Relaxed crystal structures

K2CdCl4 (Cmmm), relaxed in r2SCAN+rVV10:
{"group": "Cmmm", "cell": {"a": 9.166, "b": 12.16, "c": 4.03}, "sites": [["K", "4e", 0.25, 0.25, 0], ["Cd", "2c", 0.5, 0, 0.5], ["Cl", "4g", 0.3055, 0, 0], ["Cl", "4j", 0, 0.2848, 0.5]]}

K4CdP2 (R-3m), relaxed in r2SCAN+rVV10:
{"group": "R-3m", "cell": {"a": 5.64, "c": 26.948}, "sites": [["Cd", "3a", 0, 0, 0], ["P", "6c", 0, 0, 0.0887], ["K", "6c", 0, 0, 0.2079], ["K", "6c", 0, 0, 0.3925]]}

Cs2CdI4 (I-42d), relaxed in r2SCAN+rVV10:
{"group": "I-42d", "cell": {"a": 10.187, "c": 14.199}, "sites": [["Cd", "4a", 0, 0, 0], ["Cs", "8d", 0.5386, 0.25, 0.125], ["I", "16e", 0.2282, 0.0342, 0.1083]]}

Cs2CdI4 (I-42m), relaxed in r2SCAN+rVV10:
{"group": "I-42m", "cell": {"a": 8.884, "c": 8.273}, "sites": [["Cd", "2a", 0, 0, 0], ["Cs", "4c", 0, 0.5, 0], ["I", "8i", 0.172, 0.172, 0.2197]]}

Cs4CdBi2 (R-3m), relaxed in r2SCAN+rVV10:
{"group": "R-3m", "cell": {"a": 6.586, "c": 31.517}, "sites": [["Cd", "3a", 0, 0, 0], ["Bi", "6c", 0, 0, 0.0865], ["Cs", "6c", 0, 0, 0.2078], ["Cs", "6c", 0, 0, 0.3763]]}

Cs4CdBi2 (P42/mnm), relaxed in r2SCAN+rVV10:
{"group": "P4_2/mnm", "cell": {"a": 10.461, "c": 6.874}, "sites": [["Cd", "2a", 0, 0, 0], ["Bi", "4f", 0.1853, 0.1853, 0], ["Cs", "8i", 0.5517, 0.1905, 0]]}

Cs4CdBi2 (P42/mnm), relaxed in r2SCAN+rVV10:
{"group": "P4_2/mnm", "cell": {"a": 8.825, "c": 8.881}, "sites": [["Cd", "2a", 0, 0, 0], ["Bi", "4f", 0.221, 0.221, 0], ["Cs", "4d", 0, 0.5, 0.25], ["Cs", "4g", 0.3317, 0.6683, 0]]}

Cs2CdI4 (P4/nbm), relaxed in r2SCAN+rVV10:
{"group": "P4/nbm", "origin": 1, "cell": {"a": 8.825, "c": 8.197}, "sites": [["Cs", "2a", 0, 0, 0], ["Cs", "2b", 0, 0, 0.5], ["Cd", "2c", 0, 0.5, 0], ["I", "8m", 0.1688, 0.6688, 0.232]]}

Cs2CdTe4 (I-42d), relaxed in r2SCAN+rVV10:
{"group": "I-42d", "cell": {"a": 11.998, "c": 8.84}, "sites": [["Cd", "4a", 0, 0, 0], ["Cs", "8d", 0.3758, 0.25, 0.125], ["Te", "16e", 0.0714, 0.156, 0.215]]}

Cs2CdI4 (I-42m), relaxed in r2SCAN:
{"group": "I-42m", "cell": {"a": 9.047, "c": 8.687}, "sites": [["Cd", "2a", 0, 0, 0], ["Cs", "4c", 0, 0.5, 0], ["I", "8i", 0.1718, 0.1718, 0.2055]]}
